Relaxed structures: Al0.4375Ga0.5625As0.8125P0.1875/GaAs0.9375P0.0625 on GaAs(110)

Each layer is strained to the substrate's lattice, and an alloy is one quasirandom cell.

A superlattice of the two layers (Al14As56Ga50P8), relaxed in r2SCAN:
128
Lattice="7.9917 0 0 0 11.302 0 0 0 31.7584" pbc="T T T"
Al 3.998 0.028 1.041
As 2.013 4.241 0.98
P 5.974 4.237 1.006
Al 4.043 5.646 1.03
Ga 7.939 5.591 0.99
As 2.015 9.889 1.003
As 5.975 9.887 0.977
Al 7.988 11.272 1.001
Ga 5.956 2.825 2.926
Ga 5.95 8.427 2.949
P 4.004 1.431 2.959
As 7.988 1.429 2.952
Al 2.041 2.792 2.951
P 4.003 7.048 2.957
As 7.986 7.049 2.952
Ga 2.043 8.421 2.957
Al 4.003 0.044 4.896
As 2.014 4.239 4.922
As 5.979 4.239 4.931
Ga 7.989 5.632 4.932
Ga 4 5.682 4.9
As 2.016 9.891 4.929
As 5.975 9.888 4.916
Ga 7.982 11.292 4.928
As 4.001 1.421 6.927
As 7.988 1.421 6.929
Al 2.005 2.835 6.922
As 4.001 7.051 6.93
As 7.986 7.051 6.929
Al 2.006 8.468 6.925
Ga 5.986 8.475 6.915
Ga 5.987 2.861 6.962
Al 3.999 0.029 8.942
As 2.012 4.244 8.915
P 5.978 4.238 8.907
Al 4.041 5.642 8.94
Ga 7.942 5.597 8.909
As 2.015 9.891 8.91
As 5.978 9.888 8.916
Al 7.989 11.28 8.911
Ga 5.956 2.827 10.827
P 4.007 1.432 10.863
As 7.986 1.429 10.87
Al 2.042 2.791 10.879
P 4.006 7.05 10.866
As 7.983 7.051 10.873
Ga 2.043 8.42 10.868
Ga 5.95 8.433 10.887
Al 4.003 0.045 12.799
As 5.977 4.24 12.829
Ga 3.999 5.687 12.812
As 2.02 9.894 12.832
Ga 7.986 11.285 12.842
As 2.017 4.24 12.851
Ga 7.99 5.631 12.853
As 5.974 9.889 12.856
As 0.005 1.419 14.832
As 3.992 1.417 14.828
Ga 5.99 2.831 14.835
As 0.005 7.07 14.838
As 3.992 7.071 14.833
Al 2.001 8.49 14.835
Al 2.004 2.84 14.854
Ga 5.991 8.479 14.86
Ga 3.999 0.002 16.828
Ga 7.989 0.01 16.832
As 5.997 4.245 16.832
Ga 3.999 5.661 16.836
Ga 7.988 5.67 16.844
As 1.995 9.895 16.833
As 1.995 4.246 16.856
As 5.996 9.894 16.86
As 4.005 1.403 18.831
As 7.983 1.404 18.837
Ga 1.998 2.811 18.843
Ga 5.994 2.825 18.825
As 4.005 7.084 18.832
As 7.982 7.085 18.841
Ga 1.998 8.483 18.832
Ga 5.994 8.519 18.889
As 1.998 4.24 20.822
As 5.993 4.242 20.818
Ga 0 5.653 20.819
Ga 3.995 5.654 20.816
As 1.998 9.899 20.821
P 5.993 9.895 20.829
Ga 4.043 11.269 20.819
Ga 7.944 11.268 20.82
As 4.004 1.405 22.803
As 7.983 1.406 22.803
Ga 1.998 2.814 22.804
Ga 5.993 2.828 22.814
As 4.003 7.079 22.803
As 7.984 7.079 22.803
Ga 1.998 8.478 22.807
Ga 5.993 8.513 22.768
Ga 3.999 0.001 24.803
Ga 7.989 0 24.8
As 1.998 4.241 24.8
As 5.993 4.242 24.811
Ga 4.001 5.665 24.804
Ga 7.985 5.664 24.802
As 1.998 9.893 24.803
As 5.993 9.891 24.799
As 4.002 1.4 26.807
As 7.985 1.402 26.8
Ga 1.998 2.813 26.796
Ga 5.993 2.823 26.805
As 4.002 7.08 26.805
As 7.985 7.082 26.798
Ga 1.998 8.483 26.801
Ga 5.993 8.514 26.831
As 1.995 4.241 28.775
As 5.995 4.243 28.799
Ga -0.001 5.657 28.781
Ga 3.995 5.651 28.788
As 1.994 9.894 28.797
P 5.995 9.893 28.77
Ga 4.045 11.267 28.796
Ga 7.941 11.274 28.787
Ga 5.989 8.511 30.705
As 4.012 1.411 30.783
As 7.973 1.409 30.779
Ga 1.999 2.809 30.75
Ga 5.99 2.86 30.818
As 4.015 7.062 30.782
As 7.973 7.062 30.775
Ga 2.002 8.457 30.778
